Relaxed point defects in Sc2Ge2O7 (Fd-3m)

Each is one defect in a periodic cell, named by the atoms that it adds and removes. Nearby atoms may have rearranged, and its site needn't be the most stable one. Unless it was free, the lattice is the bulk crystal's, which may come from another functional.

One interstitial As atom (AsGe16O56Sc16, charge -3), loosely relaxed in r2SCAN:
89
Lattice="0 9.6072 0 -9.6072 0 0 0 0 9.6072" pbc="T T T"
Sc -7.174 2.444 0.013
Sc -2.378 7.236 0.014
O -1.156 3.605 0.669
O -6.031 8.397 0.775
O -0.879 1.042 1.08
O -5.672 1.165 1.134
O -3.703 3.936 1.051
O -3.654 8.744 1.142
O -8.178 1.248 1.214
O -8.412 4.042 1.193
O -6.424 6.003 1.183
O -0.764 5.969 1.21
O -3.571 6.242 1.228
O -8.429 7.991 1.174
O -6.114 3.57 1.58
O -1.268 8.258 1.594
As -2.86 1.944 1.942
Sc -0.059 2.334 2.331
Sc -2.459 4.761 2.34
Sc -7.165 0.035 2.398
Ge -4.976 2.44 2.411
Ge -7.221 4.816 2.399
Ge -9.602 7.185 2.399
Sc -4.778 7.259 2.405
Ge -2.365 9.435 2.408
O -8.38 6.032 3.185
O -6.127 1.611 3.529
O -3.203 8.297 3.544
O -1.172 0.676 3.61
O -4.129 3.644 3.6
O -7.972 3.664 3.644
O -6.011 5.629 3.591
O -8.791 8.402 3.586
O -5.999 8.425 3.641
O -1.132 3.67 3.659
O -1.14 6.434 3.653
O -3.723 1.103 3.94
O -8.425 1.217 4.023
O -3.586 5.991 4.029
Ge -7.222 2.414 4.793
Sc -2.453 2.354 4.763
Sc -9.601 4.802 4.781
Ge -4.811 4.818 4.801
Sc -7.208 7.213 4.767
Ge -2.391 7.191 4.798
Ge -9.595 9.601 4.801
Sc -4.817 9.588 4.952
O -6.009 3.605 5.604
O -1.199 8.403 5.607
O -6.42 1.193 5.97
O -0.765 1.22 5.968
O -8.38 3.204 6.013
O -3.584 4.038 5.964
O -8.385 6.026 6.003
O -5.603 6.005 5.998
O -1.602 6.035 6.024
O -3.608 7.988 5.982
O -8.403 8.808 5.991
O -3.566 1.232 6.239
O -1.142 3.661 6.419
O -6.029 8.379 6.431
Ge -7.203 0.002 7.185
Sc -2.388 0.018 7.241
Ge -9.6 2.414 7.171
Sc -4.778 2.414 7.241
Sc -7.196 4.793 7.178
Ge -2.391 4.808 7.175
Ge -4.803 7.203 7.192
Sc -0.018 7.204 7.182
O -8.414 1.196 7.964
O -3.614 5.986 7.975
O -1.24 1.596 8.28
O -3.193 3.542 8.264
O -6.015 0.792 8.364
O -8.788 3.603 8.384
O -5.995 3.664 8.399
O -1.206 5.613 8.395
O -6.033 6.452 8.368
O -7.96 8.383 8.362
O -4.013 8.387 8.375
O -1.144 8.407 8.402
O -3.645 1.151 8.734
O -8.407 6.01 8.791
Ge -2.373 2.425 9.428
Ge -9.594 4.811 9.585
Sc -4.829 4.969 9.581
Ge -7.213 7.206 9.594
Sc -9.44 9.597 9.552
Ge -4.816 9.6 9.583

One interstitial As atom (AsGe16O56Sc16, charge -1), loosely relaxed in r2SCAN:
89
Lattice="0 9.6072 0 -9.6072 0 0 0 0 9.6072" pbc="T T T"
Sc -0.02 0.085 0.065
Sc -7.151 2.418 0.079
O -1.136 3.677 0.703
O -5.843 8.315 0.736
O -3.303 9.133 0.874
O -3.562 6.471 1.015
O -5.701 1.068 1.129
O -8.326 1.191 1.237
O -8.406 4.024 1.228
O -6.335 5.899 1.155
O -0.646 6.055 1.176
O -8.268 7.964 1.186
O -1.287 1.125 1.357
O -3.816 4.349 1.574
O -1.104 8.373 1.563
O -6.174 3.344 1.736
As -3.115 2.728 1.874
Sc -7.098 9.411 2.209
Sc -2.109 5.07 2.328
Sc -9.606 2.44 2.385
Ge -7.158 4.752 2.395
Ge -9.491 7.249 2.394
Ge -2.394 9.495 2.415
Sc -4.769 6.939 2.518
Ge -5.1 2.092 2.581
O -3.967 0.631 3.234
O -8.271 6.069 3.195
O -3.059 8.009 3.291
O -6.345 1.341 3.635
O -5.915 5.471 3.573
O -1.019 6.425 3.633
O -5.989 8.258 3.571
O -8.79 8.524 3.552
O -7.984 3.672 3.669
O -1.108 3.707 3.705
O -1.489 0.708 3.79
O -4.338 3.127 4.01
O -3.489 5.753 4.001
O -8.729 1.409 4.117
Ge -2.366 7.121 4.743
Ge -0.071 0.013 4.806
Ge -7.343 2.402 4.849
Ge -4.813 4.68 4.845
Sc -9.514 4.853 4.775
Sc -7.177 7.207 4.827
Sc -4.975 0.01 4.856
Sc -2.406 2.456 4.861
O -1.199 8.343 5.572
O -6.133 3.626 5.705
O -3.627 8 5.818
O -5.554 6.028 5.92
O -6.485 1.224 6.026
O -3.659 1.188 5.963
O -8.348 6.026 6.04
O -1.563 5.958 5.956
O -8.417 8.832 5.974
O -0.847 1.156 6.09
O -8.472 3.239 6.053
O -3.627 4.006 6.106
O -6.032 8.408 6.38
O -1.273 3.526 6.508
Ge -4.772 7.228 7.097
Sc -2.419 9.588 7.068
Ge -9.605 2.382 7.23
Sc -4.875 2.393 7.171
Sc -7.221 4.747 7.242
Ge -2.356 4.847 7.205
Sc -9.553 7.238 7.203
Ge -7.243 9.595 7.217
O -3.521 6.109 7.892
O -8.424 1.174 8.009
O -3.98 8.466 8.249
O -5.931 6.432 8.333
O -1.108 8.516 8.302
O -6.016 0.779 8.365
O -8.77 3.585 8.415
O -1.11 5.667 8.356
O -7.939 8.349 8.382
O -1.151 1.576 8.458
O -5.952 3.64 8.469
O -3.186 3.772 8.497
O -3.657 1.29 8.571
O -8.308 5.975 8.805
Ge -2.389 2.413 9.403
Ge -4.754 0.018 9.501
Sc -4.663 5.051 9.467
Sc -2.323 7.413 9.526
Ge -9.542 4.828 9.571
Ge -7.101 7.165 9.569

One interstitial As atom (AsGe16O56Sc16, charge +1), loosely relaxed in r2SCAN:
89
Lattice="0 9.6072 0 -9.6072 0 0 0 0 9.6072" pbc="T T T"
Ge -7.201 7.223 0.029
Ge -4.803 9.581 0.033
Sc -7.016 2.293 0.096
Sc -2.353 7.257 0.061
O -1.287 3.689 0.529
O -5.96 8.361 0.824
O -8.325 4.034 0.937
O -1.685 1.129 0.972
O -8.079 0.856 1.115
O -5.458 1.207 1.221
As -9.59 2.433 1.179
O -3.524 3.201 1.188
O -0.807 5.931 1.164
O -6.401 5.951 1.174
O -3.599 6.004 1.181
O -3.565 8.806 1.19
O -8.302 7.812 1.358
O -5.924 3.591 1.554
O -1.184 8.307 1.562
Sc -2.399 4.779 2.317
Ge -2.308 9.59 2.342
Ge -4.707 2.396 2.394
Ge -7.215 4.73 2.356
Ge -0.004 7.086 2.394
Sc -4.825 7.164 2.389
Sc -7.286 9.357 2.483
O -3.366 1.295 3.187
O -8.597 5.68 3.156
O -0.889 0.533 3.367
O -7.729 3.272 3.351
O -4.057 3.673 3.586
O -6.112 5.598 3.601
O -1.28 6.454 3.594
O -3.177 8.483 3.593
O -5.749 1.563 3.702
Sc -9.502 2.302 3.747
O -1.32 3.713 3.71
O -8.76 8.148 3.719
O -5.927 8.339 3.668
O -3.694 6.078 3.987
O -8.1 0.874 4.173
Sc -4.68 0.018 4.705
Ge -7.017 2.347 4.792
Ge -4.881 4.869 4.776
Ge -2.48 7.256 4.783
Ge -9.584 9.421 4.815
Sc -2.647 2.643 4.9
Sc -0.218 5.062 4.88
Sc -7.14 7.23 4.936
O -0.753 1.368 5.64
O -8.573 3.162 5.621
O -6.056 3.659 5.63
O -1.276 8.445 5.636
O -3.628 1.244 6.011
O -3.687 4.102 5.985
O -8.446 6.044 6.033
O -5.639 6.047 6.003
O -1.711 6.066 5.983
O -3.666 8.037 5.994
O -6.367 1.255 6.115
O -8.469 8.77 6.125
O -1.311 3.676 6.377
O -6.07 8.411 6.458
Ge -0.043 2.466 7.03
Ge -7.224 0.031 7.237
Sc -4.884 2.389 7.229
Sc -7.21 4.886 7.246
Ge -2.48 4.873 7.206
Ge -4.839 7.231 7.214
Sc -2.549 9.562 7.23
Sc -9.601 7.286 7.271
O -8.455 1.289 7.866
O -3.671 6.028 7.994
O -8.894 3.793 8.088
O -1.31 1.635 8.156
O -3.29 3.632 8.348
O -6.043 3.612 8.405
O -1.256 5.715 8.351
O -6.049 6.43 8.396
O -4.036 8.428 8.393
O -1.234 8.474 8.394
O -6.051 0.782 8.476
O -8.022 8.49 8.501
O -3.682 1.197 8.738
O -8.427 6.109 8.763
Sc -9.581 0.218 9.4
Ge -2.5 2.393 9.446
Ge -0.003 4.892 9.425
Sc -4.846 4.833 9.599

One interstitial As atom (AsGe16O56Sc16, charge +3), relaxed in r2SCAN:
89
Lattice="0 9.6072 0 -9.6072 0 0 0 0 9.6072" pbc="T T T"
Ge -7.142 7.173 0.009
Ge -4.787 9.543 0.01
Sc -6.915 2.237 0.171
Sc -9.429 9.311 0.151
O -1.293 3.682 0.537
O -5.956 8.349 0.857
O -1.712 1.288 1.125
O -8.497 4.074 1.138
O -5.464 1.156 1.245
O -3.678 3.273 1.23
O -6.401 5.921 1.169
O -3.602 6.008 1.173
O -0.863 6.063 1.225
O -8.361 7.864 1.241
O -3.532 8.8 1.17
O -8.216 1.015 1.388
O -1.102 8.467 1.639
O -6.075 3.496 1.661
Ge -2.373 0.021 2.381
Ge -7.229 4.772 2.388
Sc -2.447 4.845 2.448
Sc -4.763 7.173 2.424
Ge -4.789 2.388 2.469
Ge -9.6 7.186 2.459
Sc -7.101 9.479 2.506
Sc -9.435 2.24 2.702
O -3.534 1.228 3.213
O -8.439 5.933 3.206
O -1.103 0.755 3.543
O -1.183 3.584 3.532
O -7.969 3.514 3.566
O -4.008 3.615 3.616
O -6.024 5.563 3.588
O -1.215 6.409 3.612
O -8.752 8.359 3.648
O -3.161 8.421 3.582
O -5.957 1.544 3.661
O -5.919 8.321 3.688
O -3.612 6.012 3.989
O -8.369 1.164 4.15
Ge -7.146 2.391 4.833
Sc -2.464 2.456 4.771
Ge -4.818 4.821 4.788
Sc -0.048 4.864 4.766
Sc -7.185 7.173 4.841
Ge -2.42 7.219 4.787
Ge -9.599 9.546 4.825
Sc -4.769 9.59 4.834
O -5.989 3.615 5.603
O -1.213 8.391 5.598
O -3.605 1.227 6.003
O -0.867 1.169 5.951
O -8.37 3.26 5.968
O -3.617 4.035 5.982
O -8.428 6.004 6.003
O -5.613 6.011 5.998
O -1.63 6.021 5.981
O -3.609 8.018 5.995
O -6.403 1.232 6.087
O -8.436 8.798 6.074
O -1.234 3.638 6.302
O -6.022 8.422 6.446
Ge -0.018 2.412 6.934
Sc -4.841 2.452 7.145
Sc -0.053 7.236 7.141
Ge -7.228 0.014 7.237
Sc -7.151 4.846 7.16
Ge -2.425 4.83 7.176
Ge -4.815 7.221 7.186
Sc -2.445 9.56 7.16
O -8.502 1.255 7.936
O -3.614 6.026 7.971
O -1.292 1.861 8.333
O -6.078 3.581 8.43
O -3.317 3.643 8.366
O -9.073 3.655 8.351
O -1.229 5.707 8.363
O -5.985 6.406 8.394
O -4.007 8.394 8.393
O -1.18 8.477 8.422
O -6.073 0.747 8.511
O -7.963 8.444 8.497
O -3.675 1.173 8.736
O -8.368 6.042 8.744
Ge -2.708 2.42 9.591
As -0.091 2.449 9.565
Sc -4.838 4.869 9.552
Ge -0.015 5.077 9.592
Sc -2.459 7.245 9.558

One interstitial As atom (AsGe16O56Sc16, charge +5), loosely relaxed in r2SCAN:
89
Lattice="0 9.6072 0 -9.6072 0 0 0 0 9.6072" pbc="T T T"
Ge -2.522 2.473 0.018
Ge -0.014 4.712 0.033
Ge -4.785 0.077 0.073
Sc -0.637 0.084 0.093
Sc -7.116 2.71 0.221
O -8.664 8.071 0.641
O -6.351 8.599 0.705
O -1.244 3.59 0.859
O -8.338 1.018 1.006
O -1.832 1.233 1.234
O -3.662 3.268 1.23
O -3.579 6.024 1.244
O -0.74 6.03 1.174
O -5.646 1.278 1.262
O -8.423 4.022 1.319
O -6.396 6.1 1.314
O -3.821 8.832 1.347
O -1.379 8.406 1.6
O -6.03 3.691 1.716
Sc -2.418 4.81 2.434
Ge -0.072 7.266 2.377
Ge -2.531 0.021 2.473
Ge -4.807 2.471 2.466
Sc -0.064 2.492 2.489
Ge -7.225 4.891 2.506
Sc -4.707 7.169 2.558
Sc -7.125 0.213 2.703
O -8.368 6.186 3.168
O -3.67 1.233 3.27
O -8.876 8.639 3.282
O -1.251 0.863 3.59
O -3.978 3.648 3.642
O -1.188 3.635 3.63
O -1.188 6.442 3.603
O -5.976 8.455 3.608
O -6.042 1.724 3.668
O -8.04 3.739 3.739
O -5.98 5.637 3.668
O -3.209 8.429 3.689
O -8.426 1.317 4.017
O -3.582 6.04 4.053
Ge -0.018 0.033 4.708
Sc -2.403 2.432 4.817
Ge -4.767 4.834 4.839
Sc -0.009 4.87 4.826
Sc -7.079 7.14 4.814
Ge -2.362 7.215 4.826
Sc -4.705 9.599 4.838
Ge -7.223 2.502 4.882
O -5.976 3.658 5.637
O -1.136 8.411 5.554
O -8.329 8.762 5.745
O -3.575 1.244 6.022
O -0.744 1.175 6.027
O -3.575 4.048 6.037
O -8.36 5.999 6.006
O -5.552 6.038 6.05
O -1.553 6.02 6.017
O -6.379 1.293 6.07
O -3.51 8.015 6.074
O -8.346 3.143 6.196
O -5.878 8.443 6.317
O -1.176 3.605 6.44
Ge -7.191 9.55 6.885
Sc -0.05 7.142 7.138
Sc -2.364 9.573 7.077
Sc -4.701 2.558 7.165
Sc -7.111 4.777 7.152
Ge -2.353 4.823 7.211
Ge -4.746 7.239 7.246
Ge -0.065 2.376 7.263
O -3.506 6.069 8.012
O -8.661 0.649 8.053
O -7.657 8.153 8.148
O -1.363 1.603 8.411
O -3.203 3.687 8.427
O -1.135 5.557 8.411
O -1.275 8.353 8.352
O -5.969 3.603 8.455
O -5.873 6.317 8.458
O -4.103 8.469 8.474
O -6.347 0.71 8.584
O -8.859 3.303 8.624
O -3.805 1.338 8.824
O -8.329 5.755 8.766
As -7.668 9.438 9.425
Ge -7.191 6.895 9.549
Sc -4.699 4.836 9.593
Sc -2.361 7.071 9.569

One interstitial As atom (AsGe16O56Sc16, charge -2, atomic moments summing to 0.8 μB), loosely relaxed in r2SCAN:
89
Lattice="0 9.6072 0 -9.6072 0 0 0 0 9.6072" pbc="T T T"
Sc -7.115 2.517 0.041
Sc -2.284 6.946 0.004
Ge -7.262 7.235 0.003
Sc -4.855 4.974 0.134
O -0.828 3.242 0.456
O -6.136 8.493 0.785
O -3.236 4.139 0.966
O -8.291 1.269 1.094
O -5.686 1.3 1.062
O -8.579 7.999 1.112
O -1.025 0.661 1.185
O -8.279 4.052 1.165
O -0.785 5.784 1.258
O -6.457 6.114 1.258
O -3.725 6.356 1.271
O -3.855 9.013 1.406
O -5.917 3.721 1.571
O -1.556 7.97 1.726
As -2.861 2.305 1.784
Sc -0.158 2.28 2.275
Ge -2.338 9.489 2.339
Sc -7.306 0.079 2.387
Ge -7.186 4.863 2.425
Ge -0.062 7.15 2.382
Sc -4.869 7.411 2.431
Ge -4.961 2.388 2.504
Sc -2.522 4.992 2.612
O -8.399 6.074 3.179
O -6.371 1.723 3.329
O -4.137 3.813 3.5
O -8.911 8.444 3.523
O -7.983 3.729 3.645
O -1.339 0.742 3.658
O -1.152 3.666 3.662
O -6.048 5.703 3.67
O -1.158 6.402 3.721
O -6.093 8.53 3.666
O -3.218 8.472 3.708
O -8.521 1.241 3.945
O -4.007 1.339 3.86
O -3.629 6.108 4.106
Ge -7.249 2.414 4.747
Ge -0.026 0.014 4.787
Sc -2.414 2.313 4.792
Sc -9.55 4.768 4.771
Ge -4.827 4.847 4.821
Sc -7.259 7.247 4.764
Ge -2.375 7.242 4.862
Sc -4.712 9.501 4.959
O -5.975 3.564 5.564
O -1.179 8.43 5.66
O -6.388 1.156 5.853
O -0.71 1.302 5.886
O -3.553 4.014 5.909
O -8.366 8.82 5.92
O -8.348 3.217 5.968
O -8.365 6.012 6.01
O -5.575 5.955 6.093
O -1.608 6.059 6.091
O -3.567 7.954 6.129
O -3.483 1.124 6.189
O -1.105 3.651 6.424
O -5.975 8.345 6.442
Ge -9.53 2.406 7.13
Ge -7.152 9.602 7.115
Sc -4.755 2.375 7.167
Sc -7.141 4.765 7.17
Ge -2.386 4.762 7.163
Sc -9.603 7.146 7.208
Ge -4.8 7.149 7.292
Sc -2.475 9.44 7.339
O -8.324 1.21 7.887
O -3.604 5.892 8.046
O -1.108 1.398 8.239
O -3.114 3.386 8.15
O -5.937 0.781 8.277
O -8.662 3.626 8.302
O -7.955 8.396 8.319
O -5.89 3.652 8.392
O -1.191 5.495 8.43
O -6.028 6.423 8.462
O -4.012 8.295 8.541
O -1.153 8.279 8.468
O -3.569 1.045 8.719
O -8.436 6.031 8.807
Ge -2.258 2.3 9.27
Sc -9.401 0.033 9.399
Ge -4.853 0.026 9.603
Ge -9.526 4.725 9.578

One interstitial As atom (AsGe16O56Sc16, atomic moments summing to 0.7 μB), loosely relaxed in r2SCAN:
89
Lattice="0 9.6072 0 -9.6072 0 0 0 0 9.6072" pbc="T T T"
Ge -2.406 2.388 0.033
Ge -9.593 4.784 0.003
Sc -4.712 4.807 -0.001
Sc -2.38 7.237 0.124
O -6.121 8.495 0.729
O -1.137 3.53 0.85
O -8.058 1.191 0.895
O -8.57 7.971 0.984
O -5.485 1.278 1.111
O -3.598 3.275 1.21
O -8.293 4.15 1.198
O -0.79 5.937 1.246
O -6.355 6.087 1.153
O -3.778 8.733 1.244
O -3.603 6.011 1.256
O -2.194 1.181 1.406
As -0.348 0.788 1.589
O -5.951 3.705 1.562
O -1.525 8.184 1.827
Sc -4.946 7.257 2.28
Sc -7.152 0.147 2.352
Ge -4.819 2.426 2.389
Ge -7.087 4.939 2.415
Ge -0.016 7.234 2.361
Sc -9.35 2.95 2.527
Sc -2.43 4.806 2.478
Ge -2.703 9.459 2.562
O -8.226 6.234 3.075
O -3.883 1.079 3.347
O -6.281 1.802 3.352
O -8.852 8.525 3.5
O -3.996 3.531 3.626
O -5.84 5.664 3.575
O -6.043 8.484 3.554
O -1.217 3.616 3.71
O -7.925 3.872 3.719
O -1.043 6.378 3.704
O -3.386 8.214 3.701
O -1.536 0.593 3.825
O -8.584 1.415 4.049
O -3.382 5.813 4.127
Sc -7.346 7.344 4.671
Ge -0.039 0.041 4.792
Sc -2.446 2.286 4.782
Ge -7.217 2.46 4.794
Ge -4.732 4.782 4.82
Ge -2.315 7.143 4.846
Sc -4.733 9.408 4.916
Sc -0.055 4.775 4.992
O -5.977 3.613 5.567
O -1.097 8.33 5.641
O -6.299 1.194 5.838
O -8.275 8.904 5.81
O -3.572 1.115 6.048
O -8.374 3.259 6.045
O -3.578 3.924 6.05
O -5.487 5.949 6.043
O -8.363 6.048 5.969
O -0.811 1.183 6.068
O -1.56 5.962 6.09
O -3.491 7.938 6.086
O -5.904 8.367 6.353
O -1.161 3.602 6.476
Ge -7.086 0.007 7.039
Sc -7.053 4.88 7.105
Ge -9.578 2.409 7.22
Sc -4.749 2.369 7.176
Ge -2.403 4.758 7.249
Sc -0.045 7.044 7.248
Ge -4.743 7.167 7.233
Sc -2.364 9.579 7.261
O -8.289 1.211 7.763
O -3.574 5.964 8.047
O -7.873 8.316 8.173
O -5.936 0.797 8.284
O -5.897 3.663 8.324
O -3.148 3.574 8.443
O -1.183 5.549 8.439
O -5.983 6.418 8.387
O -1.164 8.335 8.415
O -3.986 8.38 8.442
O -1.129 1.564 8.49
O -8.788 3.527 8.489
O -3.563 1.183 8.767
O -8.39 5.962 8.759
Sc -9.244 9.556 9.087
Ge -7.228 7.206 9.543
Ge -4.816 0.017 9.554
Sc -7.092 2.59 9.579

One interstitial As atom (AsGe16O56Sc16, charge +2, atomic moments summing to 0.7 μB), loosely relaxed in r2SCAN:
89
Lattice="0 9.6072 0 -9.6072 0 0 0 0 9.6072" pbc="T T T"
Ge -7.204 7.22 0.018
Sc -2.369 7.244 0.047
Ge -4.8 9.578 0.027
Sc -6.943 2.314 0.097
O -1.238 3.64 0.517
O -5.976 8.373 0.823
O -8.35 3.967 0.947
O -1.632 1.146 0.987
O -8.206 1.009 1.106
O -5.479 1.205 1.224
O -3.509 3.203 1.191
O -0.813 5.924 1.153
O -6.434 5.95 1.17
O -3.618 6.019 1.181
O -3.562 8.825 1.184
As -0.013 2.469 1.338
O -8.334 7.874 1.311
O -1.191 8.314 1.549
O -5.919 3.596 1.557
Ge -2.305 9.591 2.348
Ge -4.695 2.401 2.39
Ge -7.213 4.725 2.363
Sc -2.444 4.827 2.373
Ge -0.006 7.092 2.369
Sc -4.842 7.177 2.386
Sc -7.295 9.386 2.449
O -8.601 5.685 3.118
O -3.361 1.3 3.179
O -0.884 0.543 3.377
O -7.754 3.276 3.366
O -4.056 3.681 3.584
O -6.113 5.606 3.597
O -1.282 6.46 3.578
O -5.958 8.367 3.642
O -3.185 8.484 3.59
O -5.739 1.574 3.697
O -1.32 3.712 3.695
O -8.755 8.146 3.694
Sc -9.511 2.299 3.889
O -3.689 6.074 3.977
O -8.086 0.864 4.163
Sc -4.69 0.015 4.709
Ge -6.999 2.345 4.791
Ge -4.885 4.874 4.777
Ge -2.48 7.258 4.779
Ge -9.574 9.397 4.808
Sc -2.659 2.644 4.891
Sc -0.214 5.075 4.856
Sc -7.137 7.244 4.938
O -6.052 3.664 5.627
O -1.27 8.432 5.63
O -0.743 1.341 5.67
O -8.556 3.145 5.652
O -3.622 1.242 6.008
O -3.688 4.099 5.984
O -8.444 6.034 6.018
O -5.637 6.053 5.998
O -1.705 6.058 5.971
O -3.661 8.035 5.99
O -6.364 1.259 6.12
O -8.459 8.758 6.116
O -1.303 3.658 6.372
O -6.06 8.419 6.452
Ge -0.039 2.453 7.054
Ge -7.223 0.031 7.236
Sc -4.868 2.399 7.217
Sc -7.209 4.878 7.232
Ge -2.471 4.863 7.198
Ge -4.835 7.231 7.21
Sc -0.002 7.259 7.25
Sc -2.548 9.555 7.217
O -8.466 1.264 7.889
O -3.664 6.023 7.988
O -8.881 3.77 8.106
O -1.281 1.616 8.196
O -3.272 3.628 8.349
O -1.251 5.695 8.343
O -6.029 3.619 8.4
O -6.041 6.43 8.396
O -4.032 8.422 8.393
O -1.238 8.45 8.38
O -6.051 0.783 8.482
O -8.02 8.483 8.49
O -3.673 1.194 8.745
O -8.422 6.092 8.765
Sc -9.601 0.124 9.389
Ge -0.002 4.88 9.42
Ge -2.494 2.387 9.45
Sc -4.835 4.854 9.579

One interstitial As atom (AsGe16O56Sc16, charge +4, atomic moments summing to 0.9 μB), loosely relaxed in r2SCAN:
89
Lattice="0 9.6072 0 -9.6072 0 0 0 0 9.6072" pbc="T T T"
Ge -2.516 2.454 0.004
Ge -0.026 4.705 0.024
Ge -4.793 0.074 0.069
Sc -0.561 0.093 0.11
Sc -7.148 2.717 0.235
O -6.361 8.591 0.698
O -1.226 3.545 0.848
O -8.637 7.811 0.825
O -8.39 1.205 1.196
O -1.848 1.198 1.201
O -3.652 3.262 1.224
O -3.582 6.026 1.245
O -0.814 5.953 1.213
O -5.642 1.271 1.257
O -8.415 4.069 1.305
O -6.359 6.073 1.306
O -3.834 8.822 1.348
O -1.365 8.395 1.579
O -6.026 3.68 1.715
Ge -0.038 7.237 2.349
Sc -2.386 4.812 2.42
Ge -2.524 0.006 2.456
Ge -4.797 2.465 2.461
Sc -0.031 2.478 2.477
Ge -7.21 4.89 2.506
Sc -4.705 7.169 2.563
Sc -7.158 0.227 2.71
O -8.37 6.149 3.204
O -3.659 1.226 3.264
O -8.881 8.622 3.302
O -1.234 0.852 3.547
O -3.982 3.645 3.64
O -1.182 3.641 3.638
O -1.174 6.457 3.609
O -5.978 8.458 3.612
O -6.034 1.718 3.663
O -8.023 3.713 3.71
O -5.973 5.639 3.672
O -3.202 8.429 3.687
O -8.418 1.305 4.065
O -3.575 6.041 4.054
Ge -0.03 0.024 4.701
Sc -4.718 0.007 4.839
Sc -2.372 2.42 4.82
Ge -4.758 4.835 4.838
Sc -9.597 4.861 4.822
Sc -7.088 7.149 4.815
Ge -2.359 7.217 4.827
Ge -7.209 2.506 4.881
O -5.97 3.665 5.638
O -1.147 8.418 5.573
O -8.333 8.742 5.729
O -3.579 1.245 6.025
O -0.812 1.213 5.955
O -3.572 4.051 6.039
O -8.356 6.006 6.009
O -1.555 6.021 6.019
O -6.348 1.294 6.051
O -5.549 6.043 6.052
O -3.521 8.019 6.072
O -8.358 3.192 6.151
O -5.902 8.451 6.347
O -1.171 3.606 6.456
Ge -7.224 9.583 6.868
Sc -0.041 7.146 7.143
Sc -2.354 9.583 7.085
Ge -0.033 2.351 7.235
Sc -4.701 2.564 7.166
Sc -7.118 4.784 7.157
Ge -2.352 4.824 7.213
Ge -4.755 7.247 7.253
O -8.627 0.827 7.8
O -3.519 6.068 8.018
O -7.763 8.169 8.163
O -1.348 1.578 8.402
O -3.197 3.685 8.428
O -1.145 5.574 8.417
O -1.238 8.368 8.369
O -5.972 3.61 8.458
O -5.9 6.351 8.462
O -4.089 8.473 8.475
O -6.351 0.704 8.575
O -8.865 3.319 8.608
O -8.333 5.739 8.745
O -3.819 1.341 8.815
As -7.676 9.456 9.435
Sc -4.714 4.843 9.605
Ge -7.227 6.882 9.583
Sc -2.35 7.077 9.581
